Relaxed structures from a DFT study of these cases:
- tetrakis(dimethylamido)hafnium adsorbed on a full inhibitor layer of 1,2,4-triazole (bound by triazole → C2H2N3* + ½ H2; 5.4 per nm²) on bare Cu(111)
- the reaction Hf(NMe2)4 → C8H23HfN4* + H* (by C-H scission; Hf(NMe2)4 = tetrakis(dimethylamido)hafnium) at a full inhibitor layer of 1,2,4-triazole (bound by triazole → C2H2N3* + ½ H2; 5.4 per nm²) on bare Cu(111)
- tetrakis(dimethylamido)hafnium adsorbed on a full inhibitor layer of 1,2,4-triazole (bound by triazole → C2H2N3* + ½ H2; 5.4 per nm²), less one molecule per cell, on bare Cu(111)
- the reaction Hf(NMe2)4 → C8H23HfN4* + H* (by C-H scission; Hf(NMe2)4 = tetrakis(dimethylamido)hafnium) at a full inhibitor layer of 1,2,4-triazole (bound by triazole → C2H2N3* + ½ H2; 5.4 per nm²), less one molecule per cell, on bare Cu(111)

They can include metastable forms and reference structures, such as a clean host or a free molecule. Learned potentials proposed many of the starting structures, and made any amorphous part.

A slab (C22Cu108H38HfN25), relaxed in r2SCAN+rVV10 with the first 54 atoms held:
194
Lattice="13.0813 0 0 -6.5407 11.3288 0 0 0 30" pbc="T T F"
Cu 2.907 0 6
Cu 7.267 0 6
Cu 11.628 0 6
Cu 0.727 1.259 6
Cu 5.087 1.259 6
Cu 9.448 1.259 6
Cu -1.454 2.518 6
Cu 2.907 2.518 6
Cu 7.267 2.518 6
Cu 0.727 3.776 6
Cu 5.087 3.776 6
Cu 9.448 3.776 6
Cu -1.454 5.035 6
Cu 2.907 5.035 6
Cu 7.267 5.035 6
Cu -3.634 6.294 6
Cu 0.727 6.294 6
Cu 5.087 6.294 6
Cu -1.454 7.553 6
Cu 2.907 7.553 6
Cu 7.267 7.553 6
Cu -3.634 8.811 6
Cu 0.727 8.811 6
Cu 5.087 8.811 6
Cu -5.814 10.07 6
Cu -1.453 10.07 6
Cu 2.907 10.07 6
Cu 1.454 0 8.056
Cu 5.814 0 8.056
Cu 10.174 0 8.056
Cu -0.727 1.259 8.056
Cu 3.634 1.259 8.056
Cu 7.994 1.259 8.056
Cu 1.454 2.518 8.056
Cu 5.814 2.518 8.056
Cu 10.174 2.518 8.056
Cu -0.727 3.776 8.056
Cu 3.634 3.776 8.056
Cu 7.994 3.776 8.056
Cu -2.907 5.035 8.056
Cu 1.454 5.035 8.056
Cu 5.814 5.035 8.056
Cu -0.727 6.294 8.056
Cu 3.634 6.294 8.056
Cu 7.994 6.294 8.056
Cu -2.907 7.553 8.056
Cu 1.454 7.553 8.056
Cu 5.814 7.553 8.056
Cu -5.087 8.811 8.056
Cu -0.727 8.811 8.056
Cu 3.634 8.811 8.056
Cu -2.907 10.07 8.056
Cu 1.454 10.07 8.056
Cu 5.814 10.07 8.056
Cu 8.69 0.011 10.125
Cu 6.536 1.224 10.084
Cu 10.875 1.213 10.126
Cu 0.005 2.478 10.07
Cu 4.332 2.499 10.086
Cu 8.73 2.489 10.08
Cu -2.168 3.763 10.073
Cu 2.203 3.755 10.131
Cu 6.534 3.771 10.05
Cu -0.006 5.035 10.117
Cu 4.335 5.03 10.074
Cu 8.725 5.023 10.067
Cu 2.153 6.245 10.123
Cu -2.17 6.283 10.122
Cu 6.54 6.304 10.085
Cu 8.707 7.542 10.078
Cu 4.333 7.553 10.069
Cu -2.155 8.782 10.125
Cu 2.14 8.796 10.07
Cu 6.516 8.803 10.115
Cu -4.388 10.072 10.109
Cu 4.36 10.066 10.115
Cu -2.205 11.286 10.106
Cu 2.177 1.25 10.177
Cu -0.018 7.529 10.201
Cu -0.005 10.062 10.179
Cu 6.53 11.304 10.179
Cu 5.084 1.265 12.04
Cu 11.618 2.489 12.046
Cu 7.238 2.56 12.041
Cu 5.136 3.779 12.045
Cu 5.104 6.287 12.045
Cu 2.874 7.524 12.046
Cu -3.65 8.755 12.038
Cu 2.848 10.076 12.046
Cu 0.751 3.731 12.051
Cu 9.423 3.781 12.058
Cu -1.454 4.906 12.132
Cu 7.261 5.031 12.095
Cu 9.398 6.262 12.093
Cu 4.933 8.757 12.128
Cu 7.224 0.026 12.244
Cu 0.729 1.278 12.192
Cu 9.44 1.312 12.234
Cu 2.97 5.043 12.231
Cu 0.738 6.188 12.238
Cu 7.28 7.513 12.17
Cu 0.732 8.831 12.199
Cu -1.448 10.029 12.181
Cu 7.26 9.985 12.197
Cu -3.689 11.301 12.18
Cu 5.005 11.277 12.232
Cu 2.937 2.484 12.251
Cu -1.534 7.507 12.288
N 6.865 8.892 13.945
N 0.083 1.241 14.046
N -1.589 5.344 13.999
N 1.144 8.246 14.031
N 5.5 8.691 13.982
N 12.031 0.466 14.096
N 8.694 1.413 14.112
N 3.577 4.421 14.072
N 1.111 6.873 14.077
N -2.017 10.261 14.05
N -3.237 10.895 14.058
N 7.566 0.617 14.161
N 3.345 3.063 14.171
N -1.902 6.67 14.158
H 7.157 4.497 14.493
H 7.248 6.241 14.78
H 8.707 5.265 14.881
C 4.432 4.722 15.048
C 8.596 2.257 15.134
C 7.627 5.26 15.128
C 6.878 1.035 15.216
C 4.068 2.651 15.205
C -1.556 4.809 15.218
H 4.811 5.718 15.224
C 1.521 8.641 15.249
C 7.267 8.748 15.219
C 0.243 1.732 15.276
C 1.457 6.549 15.323
C 5.192 8.462 15.253
C -1.767 9.942 15.315
C -3.629 10.904 15.329
C 11.604 0.542 15.356
H 9.335 3.01 15.36
H -1.325 3.768 15.395
H 5.953 0.598 15.544
H 1.063 2.388 15.529
C -2.054 6.825 15.479
H -4.778 8.804 15.51
H 1.642 9.685 15.5
H 1.974 0.003 15.647
H 4.078 1.636 15.559
H 4.181 8.268 15.586
H -0.863 9.435 15.615
H 10.723 0.022 15.699
H 1.506 5.527 15.662
N 4.765 3.646 15.785
N 7.475 2.056 15.856
H -2.349 7.754 15.936
N -0.703 1.318 16.129
N 1.72 7.618 16.09
N 6.265 8.496 16.059
N -1.838 5.7 16.173
N -2.744 10.321 16.151
N 7.361 5.02 16.507
H 7.943 6.974 17.07
H 9.174 5.722 17.362
C 8.098 5.932 17.372
Hf 6.407 3.432 17.569
H 5.416 6.406 17.581
H 8.941 1.443 17.731
H 3.349 0.821 17.815
N 5.279 1.664 18.023
H 3.4 2.601 17.981
H -1.192 10.88 18.075
H 6.931 0.369 18.159
C 3.86 1.664 18.301
H 3.814 6.1 18.287
H 7.745 5.843 18.401
C 5.885 0.427 18.467
H 10.065 2.554 18.527
C 4.899 6.036 18.466
C 9.097 2.041 18.626
N 8.02 2.985 18.833
N 5.308 4.68 18.776
H 5.124 6.722 19.296
H 3.664 1.554 19.379
H 9.191 1.353 19.479
H 5.866 0.343 19.566
H 3.643 4.258 20.021
C 4.744 4.252 20.04
C 8.238 3.692 20.079
H 9.206 4.216 20.072
H 5.072 3.242 20.294
H 7.451 4.422 20.259
H 8.261 2.994 20.929
H 5.052 4.924 20.855

A slab (C22Cu108H38HfN25, net moment 0.8 μB), relaxed in r2SCAN+rVV10 with the first 54 atoms held:
194
Lattice="13.0813 0 0 -6.5407 11.3288 0 0 0 30" pbc="T T F"
Cu 2.907 0 6
Cu 7.267 0 6
Cu 11.628 0 6
Cu 0.727 1.259 6
Cu 5.087 1.259 6
Cu 9.448 1.259 6
Cu -1.454 2.518 6
Cu 2.907 2.518 6
Cu 7.267 2.518 6
Cu 0.727 3.776 6
Cu 5.087 3.776 6
Cu 9.448 3.776 6
Cu -1.454 5.035 6
Cu 2.907 5.035 6
Cu 7.267 5.035 6
Cu -3.634 6.294 6
Cu 0.727 6.294 6
Cu 5.087 6.294 6
Cu -1.454 7.553 6
Cu 2.907 7.553 6
Cu 7.267 7.553 6
Cu -3.634 8.811 6
Cu 0.727 8.811 6
Cu 5.087 8.811 6
Cu -5.814 10.07 6
Cu -1.453 10.07 6
Cu 2.907 10.07 6
Cu 1.454 0 8.056
Cu 5.814 0 8.056
Cu 10.174 0 8.056
Cu -0.727 1.259 8.056
Cu 3.634 1.259 8.056
Cu 7.994 1.259 8.056
Cu 1.454 2.518 8.056
Cu 5.814 2.518 8.056
Cu 10.174 2.518 8.056
Cu -0.727 3.776 8.056
Cu 3.634 3.776 8.056
Cu 7.994 3.776 8.056
Cu -2.907 5.035 8.056
Cu 1.454 5.035 8.056
Cu 5.814 5.035 8.056
Cu -0.727 6.294 8.056
Cu 3.634 6.294 8.056
Cu 7.994 6.294 8.056
Cu -2.907 7.553 8.056
Cu 1.454 7.553 8.056
Cu 5.814 7.553 8.056
Cu -5.087 8.811 8.056
Cu -0.727 8.811 8.056
Cu 3.634 8.811 8.056
Cu -2.907 10.07 8.056
Cu 1.454 10.07 8.056
Cu 5.814 10.07 8.056
Cu 8.69 0.011 10.125
Cu 6.537 1.224 10.086
Cu 10.876 1.214 10.124
Cu 0.005 2.478 10.07
Cu 4.332 2.5 10.089
Cu 8.729 2.49 10.077
Cu -2.167 3.765 10.074
Cu 2.202 3.754 10.131
Cu 6.535 3.772 10.051
Cu -0.007 5.035 10.12
Cu 4.336 5.029 10.073
Cu 8.725 5.024 10.064
Cu 2.153 6.245 10.122
Cu -2.169 6.284 10.123
Cu 6.541 6.304 10.084
Cu 8.707 7.543 10.077
Cu 4.334 7.553 10.069
Cu -2.155 8.783 10.125
Cu 2.14 8.795 10.07
Cu 6.517 8.803 10.116
Cu -4.387 10.073 10.109
Cu 4.36 10.065 10.115
Cu -2.204 11.288 10.105
Cu 2.176 1.251 10.177
Cu -0.017 7.529 10.201
Cu -0.004 10.062 10.179
Cu 6.53 11.304 10.179
Cu 5.087 1.267 12.042
Cu 11.617 2.49 12.045
Cu 7.239 2.562 12.042
Cu 5.139 3.78 12.049
Cu 5.107 6.287 12.044
Cu 2.876 7.521 12.046
Cu -3.649 8.755 12.039
Cu 2.849 10.074 12.046
Cu 0.749 3.73 12.052
Cu 9.423 3.783 12.053
Cu -1.456 4.909 12.141
Cu 7.264 5.032 12.096
Cu 9.396 6.262 12.091
Cu 4.936 8.756 12.129
Cu 0.729 1.277 12.193
Cu 9.437 1.31 12.223
Cu 2.97 5.037 12.223
Cu 0.74 6.187 12.237
Cu 7.281 7.514 12.172
Cu 0.734 8.83 12.202
Cu -1.447 10.031 12.179
Cu 7.262 9.985 12.197
Cu -3.689 11.304 12.178
Cu 5.005 11.278 12.231
Cu 7.225 0.024 12.25
Cu 2.938 2.482 12.258
Cu -1.531 7.509 12.287
N 0.08 1.245 14.047
N -1.6 5.356 14.01
N 1.145 8.242 14.034
N 5.502 8.705 13.984
N 6.867 8.901 13.955
N -2.011 10.28 14.044
N 12.023 0.476 14.095
N 8.688 1.428 14.093
N 3.575 4.419 14.061
N 1.115 6.869 14.077
N -3.227 10.92 14.057
N 7.576 0.616 14.181
N 3.335 3.067 14.198
N -1.882 6.69 14.16
H 7.245 4.581 14.582
H 7.147 6.312 14.924
C 4.438 4.745 15.02
H 8.707 5.506 14.978
C 8.587 2.308 15.082
C 6.893 1.06 15.229
C 4.06 2.681 15.242
C -1.598 4.825 15.231
C 7.64 5.373 15.232
H 4.821 5.745 15.154
C 7.255 8.805 15.237
C 11.58 0.577 15.348
C 0.226 1.758 15.269
H 9.312 3.088 15.256
C 1.46 6.542 15.322
C 5.178 8.524 15.258
C 1.52 8.634 15.253
C -1.754 9.968 15.309
C -3.611 10.939 15.33
H -1.39 3.78 15.415
H 1.045 2.416 15.52
C -2.047 6.854 15.478
H -4.793 8.863 15.538
H 1.638 9.678 15.507
H 5.979 0.619 15.584
H 4.067 1.677 15.629
H 4.164 8.343 15.586
H -0.85 9.458 15.605
H 1.997 0.047 15.651
H 10.692 0.069 15.689
H 1.511 5.519 15.658
N 7.479 2.116 15.824
N 4.77 3.69 15.788
H -2.323 7.792 15.927
N -0.734 1.364 16.116
N 1.722 7.609 16.091
N 6.243 8.585 16.075
N -2.723 10.356 16.15
N -1.872 5.727 16.179
N 7.43 5.063 16.613
H 9.105 6.134 17.332
H 7.579 7.052 17.323
H 9.528 3.707 17.443
H 5.222 6.289 17.374
Hf 6.415 3.417 17.545
C 8.022 6.063 17.489
H 3.47 0.822 17.885
H -0.955 10.911 17.876
N 5.398 1.684 18.135
H 7.103 0.454 18.207
H 3.492 2.572 18.215
C 6.035 0.414 18.434
C 3.98 1.62 18.441
C 9.444 3.295 18.447
C 4.86 6.036 18.369
H 3.766 6.141 18.394
H 10.049 2.379 18.513
H 7.852 5.792 18.533
N 5.269 4.703 18.748
N 8.066 3.039 18.794
H 9.901 4.028 19.13
H 5.269 6.792 19.057
H 5.935 0.157 19.501
H 3.809 1.409 19.509
C 7.964 2.502 20.13
C 4.799 4.38 20.075
H 3.711 4.519 20.157
H 8.601 1.613 20.251
H 5.032 3.348 20.33
H 6.937 2.22 20.359
H 5.261 5.036 20.828
H 8.298 3.236 20.878

A slab (C22Cu108H38HfN25), relaxed in r2SCAN+rVV10 with the first 54 atoms held:
194
Lattice="13.0813 0 0 -6.5407 11.3288 0 0 0 30" pbc="T T F"
Cu 2.907 0 6
Cu 7.267 0 6
Cu 11.628 0 6
Cu 0.727 1.259 6
Cu 5.087 1.259 6
Cu 9.448 1.259 6
Cu -1.454 2.518 6
Cu 2.907 2.518 6
Cu 7.267 2.518 6
Cu 0.727 3.776 6
Cu 5.087 3.776 6
Cu 9.448 3.776 6
Cu -1.454 5.035 6
Cu 2.907 5.035 6
Cu 7.267 5.035 6
Cu -3.634 6.294 6
Cu 0.727 6.294 6
Cu 5.087 6.294 6
Cu -1.454 7.553 6
Cu 2.907 7.553 6
Cu 7.267 7.553 6
Cu -3.634 8.811 6
Cu 0.727 8.811 6
Cu 5.087 8.811 6
Cu -5.814 10.07 6
Cu -1.453 10.07 6
Cu 2.907 10.07 6
Cu 1.454 0 8.056
Cu 5.814 0 8.056
Cu 10.174 0 8.056
Cu -0.727 1.259 8.056
Cu 3.634 1.259 8.056
Cu 7.994 1.259 8.056
Cu 1.454 2.518 8.056
Cu 5.814 2.518 8.056
Cu 10.174 2.518 8.056
Cu -0.727 3.776 8.056
Cu 3.634 3.776 8.056
Cu 7.994 3.776 8.056
Cu -2.907 5.035 8.056
Cu 1.454 5.035 8.056
Cu 5.814 5.035 8.056
Cu -0.727 6.294 8.056
Cu 3.634 6.294 8.056
Cu 7.994 6.294 8.056
Cu -2.907 7.553 8.056
Cu 1.454 7.553 8.056
Cu 5.814 7.553 8.056
Cu -5.087 8.811 8.056
Cu -0.727 8.811 8.056
Cu 3.634 8.811 8.056
Cu -2.907 10.07 8.056
Cu 1.454 10.07 8.056
Cu 5.814 10.07 8.056
Cu 8.727 5.029 10.039
Cu 8.69 0.009 10.132
Cu 6.536 1.221 10.085
Cu 10.87 1.214 10.124
Cu 0.004 2.476 10.072
Cu 4.331 2.492 10.081
Cu 8.73 2.501 10.083
Cu -2.173 3.764 10.083
Cu 2.205 3.754 10.126
Cu 6.547 3.773 10.055
Cu 0 5.035 10.111
Cu 4.329 5.026 10.078
Cu -2.181 6.271 10.131
Cu 2.158 6.252 10.126
Cu 6.533 6.284 10.069
Cu 8.717 7.53 10.075
Cu 4.345 7.56 10.076
Cu -2.164 8.782 10.117
Cu 2.146 8.795 10.068
Cu 6.524 8.82 10.118
Cu -4.398 10.08 10.128
Cu 4.363 10.066 10.123
Cu -2.206 11.282 10.106
Cu 2.174 1.249 10.182
Cu -0.019 7.53 10.187
Cu -0.006 10.059 10.175
Cu 6.529 11.305 10.203
Cu 5.089 1.254 12.04
Cu 7.226 2.54 12.043
Cu 11.608 2.487 12.047
Cu 0.762 3.727 12.045
Cu 5.137 3.77 12.035
Cu 2.9 7.53 12.049
Cu -3.68 8.755 12.039
Cu 9.427 3.801 12.071
Cu -1.398 4.893 12.135
Cu 7.261 5.026 12.124
Cu 5.104 6.268 12.052
Cu 7.248 7.512 12.078
Cu 4.981 8.75 12.149
Cu 2.859 10.075 12.054
Cu 0.736 1.278 12.207
Cu 9.411 1.323 12.233
Cu 2.952 2.489 12.242
Cu 2.954 5.048 12.231
Cu 0.739 6.207 12.23
Cu 9.383 6.276 12.158
Cu -1.54 7.501 12.237
Cu 0.75 8.827 12.187
Cu -1.445 10.003 12.175
Cu -3.668 11.308 12.19
Cu 4.984 11.296 12.236
Cu 7.223 0.006 12.261
Cu 7.271 9.991 12.29
H 8.68 4.989 13.08
N 0.023 1.326 14.045
N -1.613 5.348 14.009
N -2.057 6.647 14.038
N 1.13 8.258 14.029
N 5.454 8.831 14.022
N 11.927 0.618 14.077
N 8.533 1.579 14.073
N 3.356 4.453 14.123
N 1.021 6.891 14.084
N -2.006 10.185 14.054
N -3.151 10.945 14.059
N 7.515 0.655 14.215
N 3.276 3.078 14.166
N 6.747 9.266 14.161
H 6.733 5.013 14.68
C 8.333 2.501 15.011
C 4.148 4.808 15.128
H 7.677 6.575 15.058
C 6.787 1.08 15.239
C 4.024 2.706 15.196
H 8.975 3.358 15.15
C -1.891 4.829 15.201
C 5.03 8.501 15.241
C 11.484 0.717 15.329
C 0.188 1.809 15.278
H 4.394 5.835 15.347
C -2.59 6.801 15.258
C 1.433 8.651 15.268
C -1.806 9.824 15.319
C -3.548 10.989 15.326
C 7.203 5.66 15.421
C 1.247 6.566 15.356
H 4.026 8.148 15.435
H 4.144 1.687 15.512
H 1.036 2.423 15.543
H -1.637 3.813 15.471
C 7.006 9.148 15.469
H 1.586 9.691 15.517
H 2.11 0.199 15.634
H 5.935 0.551 15.63
H -3.041 7.726 15.583
H -0.976 9.206 15.624
H 10.571 0.244 15.658
H 1.214 5.547 15.707
N 7.251 2.233 15.768
N 4.597 3.747 15.829
H -5.121 9.39 15.904
N -2.499 5.703 16.016
N -0.793 1.448 16.115
N 1.51 7.63 16.131
N 5.969 8.681 16.177
N -2.744 10.303 16.151
N 7.189 5.332 16.645
H 8.105 7.172 17.154
H 8.863 1.571 17.533
H 4.996 6.384 17.464
Hf 6.208 3.375 17.623
C 7.862 6.207 17.599
H 3.217 0.815 17.844
H 8.778 5.713 17.921
H 3.244 2.589 18.015
N 5.138 1.679 18.107
H -1.239 10.896 18.122
H 9.978 2.77 18.206
C 3.708 1.658 18.348
H 3.479 5.949 18.275
H 6.828 0.448 18.365
C 9.057 2.199 18.402
C 4.573 6 18.393
H 7.213 6.351 18.461
C 5.758 0.453 18.582
N 7.935 3.072 18.695
N 5.138 4.715 18.743
H 9.269 1.532 19.25
H 4.772 6.755 19.167
H 3.49 1.549 19.422
H 5.646 0.346 19.672
C 8.201 3.775 19.94
H 9.134 4.356 19.881
H 3.596 4.26 20.128
C 4.693 4.305 20.064
H 7.393 4.465 20.184
H 5.085 3.317 20.32
H 8.316 3.07 20.776
H 5.035 5.011 20.835

A slab (C22Cu108H38HfN25), relaxed in r2SCAN+rVV10 with the first 54 atoms held:
194
Lattice="13.0813 0 0 -6.5407 11.3288 0 0 0 30" pbc="T T F"
Cu 2.907 0 6
Cu 7.267 0 6
Cu 11.628 0 6
Cu 0.727 1.259 6
Cu 5.087 1.259 6
Cu 9.448 1.259 6
Cu -1.454 2.518 6
Cu 2.907 2.518 6
Cu 7.267 2.518 6
Cu 0.727 3.776 6
Cu 5.087 3.776 6
Cu 9.448 3.776 6
Cu -1.454 5.035 6
Cu 2.907 5.035 6
Cu 7.267 5.035 6
Cu -3.634 6.294 6
Cu 0.727 6.294 6
Cu 5.087 6.294 6
Cu -1.454 7.553 6
Cu 2.907 7.553 6
Cu 7.267 7.553 6
Cu -3.634 8.811 6
Cu 0.727 8.811 6
Cu 5.087 8.811 6
Cu -5.814 10.07 6
Cu -1.453 10.07 6
Cu 2.907 10.07 6
Cu 1.454 0 8.056
Cu 5.814 0 8.056
Cu 10.174 0 8.056
Cu -0.727 1.259 8.056
Cu 3.634 1.259 8.056
Cu 7.994 1.259 8.056
Cu 1.454 2.518 8.056
Cu 5.814 2.518 8.056
Cu 10.174 2.518 8.056
Cu -0.727 3.776 8.056
Cu 3.634 3.776 8.056
Cu 7.994 3.776 8.056
Cu -2.907 5.035 8.056
Cu 1.454 5.035 8.056
Cu 5.814 5.035 8.056
Cu -0.727 6.294 8.056
Cu 3.634 6.294 8.056
Cu 7.994 6.294 8.056
Cu -2.907 7.553 8.056
Cu 1.454 7.553 8.056
Cu 5.814 7.553 8.056
Cu -5.087 8.811 8.056
Cu -0.727 8.811 8.056
Cu 3.634 8.811 8.056
Cu -2.907 10.07 8.056
Cu 1.454 10.07 8.056
Cu 5.814 10.07 8.056
Cu 0.01 0.004 10.069
Cu 2.164 1.269 10.139
Cu 6.53 1.251 10.066
Cu 10.882 1.267 10.115
Cu -0.02 2.488 10.124
Cu 4.332 2.528 10.104
Cu 2.175 3.749 10.091
Cu 6.532 3.734 10.122
Cu 10.883 3.745 10.146
Cu -0.014 5.021 10.064
Cu 8.738 5.017 10.103
Cu -2.209 6.283 10.101
Cu 2.183 6.285 10.084
Cu 6.519 6.271 10.09
Cu 8.729 7.532 10.125
Cu -0.002 7.555 10.098
Cu -2.196 8.813 10.138
Cu 2.161 8.772 10.12
Cu 6.516 8.788 10.067
Cu -4.362 10.042 10.066
Cu 4.357 10.046 10.077
Cu -2.178 11.288 10.087
Cu 2.166 11.326 10.079
Cu 8.713 2.504 10.154
Cu 4.381 5.035 10.15
Cu 4.35 7.526 10.171
Cu -0.019 10.036 10.171
Cu 5.026 1.228 12.026
Cu 2.895 10.046 12.041
Cu 7.257 10.045 12.03
Cu 5.109 11.314 12.041
Cu 0.704 3.802 12.074
Cu 2.882 5.007 12.071
Cu 7.277 5.016 12.051
Cu -1.44 5.057 12.096
Cu 0.695 6.255 12.078
Cu -1.448 7.536 12.083
Cu 7.243 7.531 12.052
Cu 5.068 8.89 12.146
Cu -3.642 11.31 12.059
Cu 0.683 11.323 12.082
Cu 0.749 1.176 12.209
Cu 9.534 1.174 12.174
Cu 2.837 2.503 12.234
Cu 7.215 2.48 12.168
Cu -1.454 2.562 12.222
Cu 9.43 3.725 12.208
Cu 5.128 3.77 12.176
Cu -3.628 6.322 12.216
Cu 2.917 7.465 12.187
Cu -3.706 8.798 12.169
Cu 0.693 8.824 12.243
Cu 5.134 6.25 12.311
Cu -1.458 10.079 12.311
N 7.488 1.459 13.879
N 8.786 1.012 14.006
N 4.643 3.446 14.041
N 5.256 8.435 14.014
N -3.429 9.331 14.025
N 0.156 1.349 14.081
N -0.948 2.169 14.091
N 3.339 3.013 14.1
N 9.164 4.332 14.084
N 9.181 5.709 14.074
N 2.266 7.507 14.06
N 1.193 8.367 14.127
N 5.453 7.084 14.17
N -2.179 9.869 14.218
C 6.868 1.087 15.005
C 8.838 0.402 15.189
H 5.833 1.323 15.187
C 5.358 8.976 15.225
C -4.104 9.539 15.157
C 5.011 3.671 15.3
C 8.734 3.993 15.301
C 8.763 6.084 15.282
C 2.399 6.982 15.27
H -5.131 9.226 15.287
C 0.357 0.998 15.353
C 11.762 2.256 15.366
C 3.016 3.031 15.394
C 0.76 8.318 15.374
H 5.263 10.039 15.398
H 3.145 6.247 15.532
C 5.674 6.923 15.48
C -2.201 10.345 15.469
H 8.618 2.969 15.619
H 6.013 3.977 15.563
H 8.676 7.117 15.571
H 3.199 11.274 15.568
H 1.176 0.366 15.664
H 10.922 2.852 15.68
H -1.31 5.81 15.667
H -0.076 8.887 15.743
N 7.668 0.434 15.85
H 2.039 2.754 15.757
H 5.884 5.969 15.931
H -1.342 10.794 15.942
N 8.476 5.049 16.082
N 1.488 7.471 16.128
N -3.375 10.161 16.088
N -0.537 1.545 16.189
N 4.03 3.426 16.177
N 5.619 8.067 16.174
H -0.057 4.945 16.572
C -1.016 5.467 16.678
H -2.507 7.737 16.881
H -1.762 4.727 17.002
N -0.914 6.56 17.615
H 3.176 8.949 17.747
C -2.166 7.251 17.807
H 2.413 10.549 17.754
H 4.412 5.207 17.992
H -2.969 6.57 18.125
H 2.603 3.611 18.254
H 4.121 6.937 18.273
C 2.575 9.639 18.347
Hf 0.9 7.078 18.389
N 2.438 5.698 18.522
C 3.859 5.93 18.606
H -2.064 8.034 18.564
N 1.312 9.044 18.733
H 0.998 4.181 18.772
C 2.076 4.342 18.879
H 0.255 10.867 18.853
H 3.178 9.922 19.224
C 0.483 9.979 19.46
H 4.222 5.811 19.64
H -0.459 9.512 19.756
H 2.333 4.127 19.928
H -1.55 5.766 20.058
N 0.288 6.702 20.38
H 0.98 10.329 20.379
C -0.849 5.969 20.867
H 2.063 7.583 21.066
H -0.548 5.005 21.31
C 1.213 7.01 21.444
H -1.373 6.522 21.662
H 1.599 6.097 21.925
H 0.729 7.603 22.235
